Relaxed structures from a DFT study of an O vacancy near the interface of GeO2 on Ge(001)

They can include metastable forms and reference structures, such as a clean host or a free molecule. Learned potentials proposed many of the starting structures, and made any amorphous part.

A reaction's end (Ge124H7O62, charge +1), relaxed in r2SCAN:
193
Lattice="11.3532 0 0 0 11.3532 0 0.4811 -0.3806 28.5721" pbc="T T T"
O 5.008 4.824 0.097
H 4.375 9.265 0.072
O 5.796 0.566 0.596
O 3.153 2.835 0.813
O 8.559 8.23 0.781
H 11.13 5.448 1.017
Ge 7.212 1.379 1.324
Ge 2.037 7.445 1.287
Ge 9.75 9.472 1.295
Ge 1.968 1.655 1.438
Ge 4.275 4.033 1.505
Ge 10.176 4.373 1.535
Ge 3.868 9.177 1.493
Ge 7.442 7.116 1.668
Ge 0.187 8.408 2.644
Ge 8.605 11.198 2.644
Ge 2.944 5.643 2.746
Ge 3.05 11.191 2.707
Ge 0.176 2.761 2.751
Ge 5.907 2.803 2.831
Ge 5.73 8.364 2.869
Ge 8.736 5.607 3.032
Ge 10.061 1.281 4.086
Ge 1.509 9.896 4.142
Ge 4.479 1.275 4.159
Ge 1.542 4.214 4.189
Ge 7.181 9.879 4.168
Ge 7.243 4.188 4.319
Ge 4.384 6.923 4.283
Ge 10.208 7.066 4.263
Ge 3.009 2.748 5.532
Ge 8.693 2.71 5.598
Ge 2.944 8.443 5.577
Ge 8.668 8.481 5.565
Ge 0.101 11.277 5.588
Ge 5.844 -0.076 5.655
Ge 0.191 5.604 5.68
Ge 5.8 5.567 5.72
Ge 1.551 1.363 6.966
Ge 10.081 4.169 7.025
Ge 7.256 7.06 7.011
Ge 4.381 9.852 7.01
Ge 10.048 9.874 7.042
Ge 7.266 1.337 7.056
Ge 4.373 4.13 7.069
Ge 1.587 7.031 7.071
Ge 2.959 -0.059 8.391
Ge 0.159 2.769 8.433
Ge 8.652 5.617 8.41
Ge 11.476 8.438 8.443
Ge 5.82 8.456 8.437
Ge 8.656 -0.068 8.49
Ge 5.823 2.741 8.46
Ge 2.987 5.597 8.484
Ge 4.36 1.341 9.849
Ge 7.233 4.216 9.828
Ge 1.564 9.869 9.819
Ge 10.101 1.36 9.872
Ge 1.541 4.184 9.894
Ge 4.427 7.029 9.873
Ge 10.049 7.02 9.866
Ge 7.205 9.88 9.895
Ge 8.673 2.832 11.228
Ge 2.993 8.48 11.248
Ge 5.741 -0.06 11.292
Ge 11.527 -0.087 11.255
Ge 2.973 2.761 11.3
Ge 5.82 5.591 11.285
Ge 11.466 5.614 11.299
Ge 8.63 8.444 11.288
Ge 7.17 1.465 12.576
Ge 1.571 7.067 12.647
Ge 1.583 1.293 12.714
Ge 4.37 4.213 12.722
Ge 10.053 4.197 12.74
Ge 7.203 7.019 12.707
Ge 10.095 9.871 12.662
Ge 4.331 9.891 12.765
Ge 8.601 0.032 13.874
Ge 11.508 2.708 14.072
Ge 5.793 2.803 14.134
Ge 2.931 5.647 14.108
Ge 5.744 8.421 14.113
Ge 11.554 8.464 14.106
Ge 8.644 5.664 14.153
Ge 2.942 -0.061 14.289
Ge 7.283 9.907 15.259
Ge 9.993 1.313 15.41
Ge 1.562 4.135 15.471
Ge 10.181 7.011 15.525
Ge 4.497 1.33 15.641
Ge 7.161 4.29 15.566
Ge 4.229 7.126 15.618
Ge 1.455 9.868 15.749
Ge 9.115 8.958 16.515
Ge 6 -0.189 16.846
Ge 8.828 2.988 16.756
Ge 10.764 10.821 16.788
Ge 3.288 3.095 16.892
Ge 11.302 5.287 16.878
Ge 5.576 5.611 16.976
O 9.926 4.245 17.318
Ge 2.847 8.462 17.251
O 4.359 4.405 17.481
H 6.88 0.599 17.814
O 8.316 8.666 18.096
H 0.579 5.567 18.221
O 8.251 2.339 18.341
Ge 4.669 9.732 18.286
O 10.512 0.121 18.45
O 2.455 2.538 18.374
O 2.065 7.399 18.53
Ge 6.176 6.987 19.243
O 4.083 -0.257 19.251
O 10.617 7.293 19.308
O 5.543 8.618 19.389
O 0.905 9.64 19.513
Ge 9.096 8.149 19.57
Ge 0.882 7.908 19.732
Ge 8.647 2.98 19.884
Ge 10.875 10.632 19.935
Ge 2.849 2.841 20.039
O 4.519 3.422 20.013
O 10.245 3.603 20.012
O 7.424 4.402 20.017
H 7.833 5.318 20.131
O 7.844 7 20.071
O 9.553 9.582 20.503
O 5.386 6.097 20.643
O 1.665 3.931 20.725
Ge 5.667 4.415 20.821
Ge 4.079 0.182 20.925
O 11.437 0.491 21.023
O 2.854 1.421 21.046
O 8.157 1.958 21.189
O 5.683 0.756 21.346
Ge 11.38 3.83 21.341
O 1.208 7.598 21.422
O 3.637 10.134 21.839
O 10.972 5.37 22
Ge 6.68 1.919 22.157
O 6.085 3.589 22.285
O 11.007 2.689 22.582
O 5.773 8.34 22.589
Ge 11.327 0.976 22.694
Ge 0.456 6.705 22.745
Ge 4.512 9.435 23.173
O 10.009 0.079 23.336
O 3.446 2.771 23.601
O 10.46 7.5 23.564
O 1.381 0.83 23.721
O 7.757 6.374 23.727
O 7.08 1.494 23.773
O 1.765 6.222 23.805
Ge 6.178 7.148 23.832
H 3.958 3.46 24.044
O 4.729 6.108 23.965
O 3.289 8.592 24.09
O 5.094 10.81 24.085
Ge 3.225 6.902 24.533
Ge 2.156 2.139 24.604
Ge 9.297 6.683 24.63
Ge 6.608 0.064 24.67
O 7.963 10.314 24.68
O 1.051 3.452 24.917
Ge 9.554 -0.311 24.987
O 10.144 5.214 25.073
O 6.087 8.234 25.207
O 10.57 9.733 25.504
H 9.526 0.88 25.918
O 2.885 1.443 26.024
Ge 11.297 4.254 25.994
O 8.795 7.604 26.043
O 6.421 0.661 26.299
O 3.104 6.664 26.257
O 1.754 10.114 26.511
Ge 7.157 8.011 26.566
O 10.389 2.985 26.798
O 0.47 7.669 26.888
Ge 11.561 9.39 26.882
Ge 2.694 0.094 27.102
O 0.916 5.054 27.214
O 6.425 6.607 27.287
Ge 1.768 6.595 27.426
O 6.982 9.462 27.524
O 4.236 10.709 27.472
O 8.134 4.363 27.642
Ge 5.968 10.918 27.577
Ge 9.36 3.23 28.215
O 10.793 9.887 28.377
O 1.797 0.624 28.505
O 8.594 1.663 28.516
Ge 6.958 5.403 28.451

A reaction's end (Ge124H7O62, charge +1), relaxed in r2SCAN:
193
Lattice="11.3532 0 0 0 11.3532 0 0.4811 -0.3806 28.5721" pbc="T T T"
O 4.958 4.838 0.086
H 4.286 9.326 0.066
O 5.762 0.568 0.562
O 3.125 2.81 0.808
O 8.536 8.226 0.76
H 11.104 5.424 1.013
Ge 7.182 1.363 1.315
Ge 2.011 7.442 1.316
Ge 9.726 9.463 1.3
Ge 1.948 1.636 1.468
Ge 4.242 4.02 1.495
Ge 10.145 4.358 1.54
Ge 3.83 9.184 1.503
Ge 7.41 7.113 1.641
Ge 8.565 11.173 2.647
Ge 0.149 8.388 2.66
Ge 3.017 11.175 2.745
Ge 0.139 2.738 2.756
Ge 5.872 2.78 2.823
Ge 2.909 5.615 2.751
Ge 5.697 8.347 2.859
Ge 8.692 5.591 3.02
Ge 10.028 1.247 4.087
Ge 4.458 1.25 4.175
Ge 1.509 4.182 4.198
Ge 7.15 9.846 4.176
Ge 1.476 9.864 4.16
Ge 7.214 4.157 4.311
Ge 4.357 6.893 4.277
Ge 10.169 7.034 4.268
Ge 2.975 2.708 5.542
Ge 8.659 2.672 5.597
Ge 2.914 8.401 5.583
Ge 8.632 8.44 5.579
Ge 11.415 11.238 5.595
Ge 5.768 5.525 5.712
Ge 0.15 5.565 5.686
Ge 5.814 11.238 5.668
Ge 1.519 1.312 6.972
Ge 10.048 4.118 7.031
Ge 7.222 7.002 7.015
Ge 4.352 9.801 7.02
Ge 7.241 1.294 7.065
Ge 4.349 4.083 7.071
Ge 1.557 6.984 7.077
Ge 10.02 9.829 7.053
Ge 11.475 2.708 8.438
Ge 8.613 5.554 8.418
Ge 5.784 8.388 8.442
Ge 2.922 11.235 8.401
Ge 5.794 2.689 8.47
Ge 2.957 5.539 8.483
Ge 11.447 8.388 8.454
Ge 8.626 11.233 8.5
Ge 1.536 9.809 9.844
Ge 4.335 1.272 9.85
Ge 10.068 1.302 9.889
Ge 1.518 4.115 9.886
Ge 7.202 4.152 9.854
Ge 4.392 6.958 9.886
Ge 10.017 6.955 9.863
Ge 7.183 9.801 9.888
Ge 11.488 -0.148 11.278
Ge 2.947 2.692 11.297
Ge 8.636 2.758 11.261
Ge 5.783 5.523 11.311
Ge 11.437 5.537 11.276
Ge 2.958 8.397 11.27
Ge 8.599 8.366 11.295
Ge 5.713 11.196 11.275
Ge 7.127 1.345 12.573
Ge 1.518 6.971 12.65
Ge 1.562 1.231 12.72
Ge 4.335 4.124 12.742
Ge 10.045 4.141 12.741
Ge 7.178 6.947 12.732
Ge 10.063 9.785 12.677
Ge 4.332 9.789 12.771
Ge 8.555 -0.076 13.893
Ge 5.751 2.663 14.12
Ge 11.5 2.661 14.083
Ge 2.882 5.57 14.116
Ge 11.504 8.357 14.121
Ge 8.627 5.585 14.158
Ge 5.731 8.335 14.175
Ge 2.923 -0.173 14.252
Ge 9.988 1.221 15.359
Ge 7.273 9.822 15.356
Ge 1.527 4.085 15.527
Ge 7.164 4.124 15.477
Ge 4.42 1.198 15.643
Ge 4.223 6.97 15.643
Ge 10.111 6.966 15.587
Ge 1.489 9.735 15.71
Ge 8.827 2.861 16.732
Ge 9.111 8.929 16.672
Ge 10.866 10.783 16.732
Ge 5.583 5.36 16.836
Ge 3.234 2.957 16.911
Ge 11.246 5.247 16.915
Ge 5.966 11.109 16.907
O 9.891 4.159 17.253
Ge 2.871 8.351 17.297
O 4.499 4.078 17.424
H 6.817 0.619 17.839
H 6.168 6.017 18.095
O 11.037 0.318 18.288
O 8.379 2.185 18.326
H 0.413 5.576 18.299
O 8.304 8.683 18.274
Ge 4.6 9.747 18.409
O 2.51 2.55 18.493
O 1.982 7.372 18.574
O 3.946 -0.19 19.269
O 10.576 7.556 19.544
O 1.148 9.716 19.642
O 7.099 4.256 19.671
O 5.344 8.71 19.714
Ge 8.448 3.104 19.799
Ge 0.917 7.995 19.829
Ge 9.178 8.602 19.774
Ge 11.243 10.918 19.836
O 10.01 3.836 20.034
Ge 2.842 3.132 20.099
O 4.123 4.338 20.144
O 9.75 10.145 20.363
O 1.449 3.963 20.732
Ge 5.738 4.528 20.744
Ge 6.267 7.842 20.848
Ge 4.12 0.33 20.91
O 7.992 7.997 20.917
O 0.466 0.75 20.952
O 8.182 2.022 21.148
O 3.208 1.781 21.154
O 5.8 0.628 21.327
Ge 11.168 3.888 21.337
O 5.834 6.208 21.258
O 1.27 7.593 21.499
O 3.616 10.298 21.871
Ge 6.709 1.931 22.075
O 5.942 3.504 22.14
O 10.885 5.408 22.12
Ge 11.448 1.08 22.631
O 10.835 2.709 22.572
O 5.761 8.395 22.558
Ge 0.426 6.731 22.782
O 10.284 -0.073 23.182
Ge 4.453 9.591 23.204
O 10.444 7.565 23.604
O 1.496 1.003 23.672
O 7.082 1.581 23.728
O 7.738 6.357 23.734
O 3.525 2.946 23.768
O 1.708 6.289 23.901
Ge 6.151 7.063 23.866
O 4.663 6.14 23.98
O 3.307 8.634 24.063
O 5.159 10.845 24.144
H 4.054 3.586 24.258
O 8.04 10.398 24.52
Ge 6.699 0.152 24.641
Ge 9.288 6.719 24.638
Ge 3.176 6.958 24.578
Ge 2.185 2.278 24.658
Ge 9.662 -0.281 24.815
O 0.985 3.52 24.888
O 10.089 5.252 25.128
O 6.089 8.266 25.126
O 10.508 9.749 25.545
H 9.649 1.002 25.623
Ge 11.268 4.297 26.014
O 8.755 7.646 26.03
O 2.806 1.558 26.119
O 6.521 0.685 26.288
O 3.109 6.766 26.302
O 1.708 10.193 26.448
Ge 7.115 8.017 26.538
O 10.379 3.012 26.813
O 0.471 7.716 26.893
Ge 11.545 9.437 26.892
Ge 2.672 0.131 27.1
O 0.922 5.092 27.21
O 6.39 6.58 27.201
O 4.239 10.736 27.334
Ge 1.751 6.638 27.461
O 6.927 9.461 27.482
Ge 5.959 10.948 27.531
O 8.083 4.338 27.639
Ge 9.327 3.225 28.221
Ge 6.913 5.405 28.419
O 10.799 9.903 28.405
O 8.582 1.647 28.518
O 1.802 0.542 28.553

A reaction's end (Ge124H7O62, charge +1), relaxed in r2SCAN:
193
Lattice="11.3532 0 0 0 11.3532 0 0.4811 -0.3806 28.5721" pbc="T T T"
O 5.008 4.827 0.105
H 4.36 9.274 0.068
O 5.786 0.573 0.594
O 3.158 2.832 0.819
O 8.567 8.229 0.789
H 11.134 5.436 1.019
Ge 7.209 1.374 1.32
Ge 2.033 7.439 1.288
Ge 9.754 9.472 1.306
Ge 1.967 1.653 1.434
Ge 4.278 4.031 1.511
Ge 10.176 4.364 1.534
Ge 3.864 9.171 1.491
Ge 7.446 7.112 1.665
Ge 8.603 11.193 2.647
Ge 2.944 5.638 2.748
Ge 0.19 8.401 2.651
Ge 3.049 11.184 2.704
Ge 0.178 2.755 2.752
Ge 5.911 2.796 2.834
Ge 5.732 8.358 2.865
Ge 8.738 5.6 3.032
Ge 10.066 1.271 4.087
Ge 1.516 9.888 4.146
Ge 4.483 1.264 4.157
Ge 1.547 4.204 4.19
Ge 7.184 9.869 4.17
Ge 7.251 4.178 4.321
Ge 4.391 6.914 4.282
Ge 10.213 7.055 4.266
Ge 3.015 2.736 5.532
Ge 8.702 2.698 5.6
Ge 2.953 8.432 5.578
Ge 8.674 8.47 5.567
Ge 0.107 11.266 5.59
Ge 0.198 5.593 5.682
Ge 5.808 5.557 5.721
Ge 5.849 11.266 5.656
Ge 1.561 1.348 6.968
Ge 10.094 4.153 7.027
Ge 7.269 7.046 7.014
Ge 4.393 9.836 7.012
Ge 10.058 9.86 7.045
Ge 7.277 1.322 7.057
Ge 4.384 4.114 7.069
Ge 1.598 7.017 7.073
Ge 2.972 -0.076 8.392
Ge 0.171 2.752 8.436
Ge 8.668 5.6 8.41
Ge 5.833 8.441 8.44
Ge 11.489 8.424 8.445
Ge 8.667 -0.084 8.493
Ge 5.838 2.726 8.461
Ge 2.999 5.58 8.484
Ge 4.381 1.317 9.848
Ge 7.251 4.2 9.829
Ge 1.58 9.852 9.821
Ge 10.113 1.342 9.876
Ge 1.558 4.163 9.896
Ge 4.444 7.008 9.874
Ge 10.069 6.999 9.869
Ge 7.222 9.86 9.902
Ge 8.686 2.816 11.233
Ge 3.012 8.458 11.247
Ge 5.76 -0.081 11.301
Ge 11.541 -0.105 11.257
Ge 2.999 2.74 11.296
Ge 5.843 5.575 11.288
Ge 11.488 5.592 11.303
Ge 8.645 8.415 11.291
Ge 7.186 1.449 12.588
Ge 1.609 1.275 12.705
Ge 4.404 4.184 12.72
Ge 10.069 4.181 12.743
Ge 1.602 7.04 12.65
Ge 7.223 6.994 12.724
Ge 10.115 9.839 12.655
Ge 4.359 9.852 12.769
Ge 8.622 0.004 13.86
Ge 11.535 2.693 14.059
Ge 2.991 5.631 14.107
Ge 5.769 8.392 14.143
Ge 11.572 8.426 14.098
Ge 5.819 2.796 14.161
Ge 8.657 5.634 14.173
Ge 2.958 -0.102 14.269
Ge 7.311 9.896 15.269
Ge 10.033 1.277 15.371
Ge 1.568 4.163 15.447
Ge 10.19 6.996 15.533
Ge 4.526 1.267 15.624
Ge 7.208 4.249 15.624
Ge 4.284 7.062 15.673
Ge 1.496 9.814 15.723
Ge 9.15 8.957 16.522
Ge 10.832 10.797 16.743
Ge 8.898 2.911 16.768
Ge 3.206 2.973 16.838
Ge 6.024 -0.22 16.875
Ge 11.321 5.291 16.892
Ge 5.748 5.674 17.091
O 10.014 4.168 17.288
Ge 2.875 8.428 17.257
O 4.414 4.329 17.538
H 6.882 0.611 17.825
O 8.341 8.689 18.094
H 0.588 5.586 18.238
O 8.434 2.165 18.318
Ge 4.676 9.703 18.299
O 10.703 0.149 18.381
O 2.406 2.51 18.355
H 4.346 4.171 18.545
O 2.075 7.417 18.56
O 4.023 11.066 19.229
O 10.649 7.411 19.303
Ge 6.299 7.011 19.415
O 5.529 8.598 19.408
O 6.998 4.09 19.643
Ge 9.129 8.263 19.6
O 1.017 9.697 19.636
Ge 8.403 3.018 19.831
Ge 0.916 7.958 19.779
Ge 10.97 10.718 19.913
O 4.175 3.777 19.965
Ge 2.656 2.844 20.056
O 9.922 3.822 20.077
O 7.886 7.215 20.234
O 9.605 9.729 20.46
O 1.38 3.842 20.66
Ge 5.652 4.38 20.747
O 5.463 6.102 20.725
Ge 4.043 0.167 20.9
O 11.435 0.642 20.974
O 2.859 1.445 21.048
O 8.108 1.953 21.182
O 5.651 0.737 21.277
Ge 11.113 3.86 21.349
O 1.229 7.566 21.452
O 3.59 10.143 21.843
Ge 6.635 1.894 22.126
O 10.903 5.405 22.077
O 5.922 3.515 22.221
O 10.792 2.714 22.607
O 5.74 8.361 22.586
Ge 11.247 1.031 22.669
Ge 0.441 6.714 22.781
Ge 4.475 9.445 23.174
O 10.018 -0.011 23.27
O 3.396 2.795 23.572
O 10.465 7.542 23.61
O 1.31 0.901 23.685
O 7.74 6.396 23.733
O 7.028 1.493 23.752
O 1.743 6.227 23.848
Ge 6.157 7.161 23.82
H 3.934 3.475 23.996
O 4.71 6.122 23.975
O 3.258 8.603 24.097
O 5.059 10.822 24.084
Ge 3.211 6.913 24.548
Ge 2.113 2.175 24.585
Ge 9.277 6.71 24.634
Ge 6.579 0.069 24.662
O 7.938 10.322 24.663
Ge 9.536 -0.307 24.935
O 1.012 3.49 24.895
O 10.1 5.235 25.1
O 6.061 8.243 25.203
O 10.526 9.754 25.535
H 9.521 0.934 25.801
O 2.845 1.461 25.998
Ge 11.271 4.278 25.991
O 8.77 7.623 26.052
O 6.407 0.665 26.294
O 3.098 6.69 26.277
O 1.73 10.136 26.5
Ge 7.129 8.018 26.561
O 10.386 2.992 26.798
O 0.456 7.691 26.906
Ge 11.543 9.412 26.89
Ge 2.672 0.117 27.086
O 0.899 5.071 27.213
O 6.409 6.611 27.292
Ge 1.752 6.609 27.429
O 6.95 9.465 27.527
O 4.213 10.737 27.473
O 8.127 4.359 27.647
Ge 5.949 10.928 27.573
Ge 9.356 3.226 28.214
Ge 6.954 5.407 28.447
O 10.802 9.902 28.402
O 1.786 0.648 28.497
O 8.595 1.657 28.516

A reaction's end (Ge124H7O62, charge +1), relaxed in r2SCAN:
193
Lattice="11.3532 0 0 0 11.3532 0 0.4811 -0.3806 28.5721" pbc="T T T"
O 5.034 4.813 0.107
H 4.393 9.265 0.068
O 5.79 0.562 0.599
O 3.18 2.828 0.818
O 8.585 8.231 0.79
H 11.157 5.422 1.007
Ge 7.216 1.37 1.317
Ge 2.047 7.437 1.279
Ge 9.771 9.473 1.31
Ge 1.983 1.655 1.433
Ge 4.298 4.027 1.514
Ge 10.199 4.354 1.53
Ge 3.886 9.167 1.489
Ge 7.467 7.113 1.669
Ge 8.623 11.197 2.648
Ge 2.967 5.639 2.746
Ge 0.213 8.403 2.652
Ge 3.072 11.184 2.696
Ge 0.204 2.755 2.762
Ge 5.933 2.795 2.839
Ge 5.755 8.36 2.869
Ge 8.767 5.598 3.027
Ge 10.094 1.269 4.092
Ge 1.546 9.886 4.146
Ge 4.508 1.26 4.159
Ge 1.579 4.206 4.197
Ge 7.212 9.869 4.175
Ge 7.284 4.176 4.321
Ge 4.418 6.912 4.284
Ge 10.242 7.052 4.266
Ge 3.051 2.736 5.538
Ge 8.737 2.701 5.605
Ge 2.986 8.434 5.582
Ge 8.708 8.469 5.57
Ge 0.141 11.265 5.593
Ge 0.232 5.596 5.688
Ge 5.843 5.556 5.721
Ge 5.881 11.267 5.661
Ge 1.6 1.346 6.973
Ge 10.135 4.151 7.034
Ge 7.306 7.044 7.018
Ge 4.429 9.835 7.019
Ge 7.315 1.322 7.062
Ge 4.43 4.11 7.077
Ge 1.637 7.018 7.08
Ge 10.098 9.856 7.05
Ge 3.013 -0.075 8.4
Ge 0.219 2.752 8.445
Ge 8.71 5.601 8.415
Ge 5.876 8.442 8.446
Ge 8.712 -0.081 8.496
Ge 5.886 2.724 8.477
Ge 3.047 5.582 8.486
Ge 0.179 8.426 8.457
Ge 7.31 4.195 9.845
Ge 1.625 9.855 9.837
Ge 4.426 1.312 9.861
Ge 10.167 1.336 9.884
Ge 1.616 4.163 9.901
Ge 4.492 7.007 9.882
Ge 10.112 6.996 9.875
Ge 7.267 9.865 9.904
Ge 0.24 -0.102 11.282
Ge 5.808 -0.084 11.316
Ge 3.055 2.742 11.312
Ge 8.759 2.814 11.251
Ge 0.194 5.593 11.302
Ge 5.894 5.571 11.293
Ge 8.694 8.426 11.291
Ge 3.065 8.461 11.258
Ge 7.246 1.449 12.59
Ge 1.671 1.278 12.731
Ge 4.472 4.177 12.739
Ge 1.653 7.042 12.655
Ge 7.274 7.001 12.716
Ge 10.164 9.834 12.674
Ge 10.17 4.168 12.76
Ge 4.411 9.845 12.794
Ge 8.664 -0.002 13.872
Ge 0.289 2.701 14.13
Ge 3.033 5.621 14.103
Ge 8.75 5.654 14.126
Ge 0.278 8.425 14.118
Ge 5.907 2.793 14.178
Ge 5.814 8.367 14.166
Ge 3.027 -0.088 14.295
Ge 7.354 9.877 15.28
Ge 10.084 1.272 15.379
Ge 1.72 4.158 15.543
Ge 10.257 6.968 15.542
Ge 7.308 4.315 15.582
Ge 4.597 1.287 15.652
Ge 4.298 7.035 15.691
Ge 1.542 9.833 15.74
Ge 9.19 8.921 16.52
Ge 8.979 2.963 16.737
Ge 10.848 10.78 16.754
Ge 11.405 5.274 16.923
Ge 6.059 11.104 16.889
Ge 3.473 3.061 16.951
Ge 5.761 5.612 17.077
Ge 2.902 8.431 17.265
O 10.184 4.065 17.391
O 4.813 4.127 17.659
H 6.933 0.535 17.861
O 8.36 8.652 18.081
O 8.32 2.227 18.252
H 0.634 5.657 18.261
Ge 4.697 9.684 18.313
O 10.62 0.128 18.387
O 2.636 2.429 18.379
O 2.086 7.48 18.6
H 5.96 3.603 18.702
O 3.963 11.01 19.237
O 10.669 7.428 19.32
Ge 6.312 6.972 19.368
O 5.554 8.568 19.407
O 6.452 3.68 19.585
Ge 9.12 8.229 19.601
O 0.972 9.756 19.71
Ge 8.186 2.909 19.817
Ge 0.919 8.011 19.808
Ge 10.878 10.721 19.935
Ge 2.429 2.833 20.056
O 7.889 7.159 20.215
O 0.869 3.565 20.256
O 9.402 4.047 20.251
O 3.604 4.069 20.482
O 9.538 9.701 20.478
O 5.498 6.087 20.719
Ge 3.85 0.161 20.886
Ge 5.246 4.398 20.851
O 11.207 0.695 20.98
O 2.613 1.388 21.007
O 7.911 1.835 21.136
O 5.408 0.852 21.273
Ge 10.839 3.88 21.275
O 1.24 7.608 21.478
O 3.477 10.137 21.864
O 10.92 5.446 21.963
Ge 6.463 1.904 22.144
O 5.906 3.583 22.229
O 10.592 2.77 22.586
O 5.683 8.378 22.574
Ge 11.089 1.094 22.674
Ge 0.426 6.718 22.762
Ge 4.401 9.441 23.168
O 9.885 0.054 23.323
O 3.341 2.76 23.536
O 1.18 0.948 23.648
O 10.44 7.531 23.586
O 6.915 1.492 23.747
O 7.707 6.413 23.7
O 1.708 6.196 23.835
Ge 6.118 7.164 23.788
O 4.675 6.111 23.918
H 3.882 3.432 23.97
O 3.206 8.579 24.101
O 4.986 10.811 24.087
Ge 3.179 6.884 24.529
Ge 2.043 2.173 24.556
Ge 9.24 6.714 24.608
Ge 6.502 0.062 24.67
O 7.862 10.317 24.687
O 0.974 3.513 24.86
Ge 9.456 -0.307 24.987
O 10.059 5.233 25.067
O 6.004 8.212 25.195
O 10.488 9.759 25.529
H 9.422 0.899 25.898
O 2.792 1.455 25.958
Ge 11.235 4.289 25.969
O 8.733 7.631 26.023
O 6.34 0.676 26.296
O 3.084 6.644 26.256
Ge 7.092 8.015 26.541
O 1.699 10.16 26.482
O 10.371 2.991 26.778
O 0.459 7.697 26.868
Ge 11.523 9.414 26.873
Ge 2.64 0.135 27.08
O 0.858 5.079 27.196
O 6.4 6.612 27.303
Ge 1.739 6.602 27.414
O 6.917 9.47 27.498
O 4.174 10.755 27.501
O 8.152 4.378 27.65
Ge 5.915 10.931 27.582
Ge 9.364 3.224 28.212
O 10.805 9.898 28.396
O 1.77 0.684 28.493
O 8.585 1.661 28.503
Ge 6.968 5.412 28.453
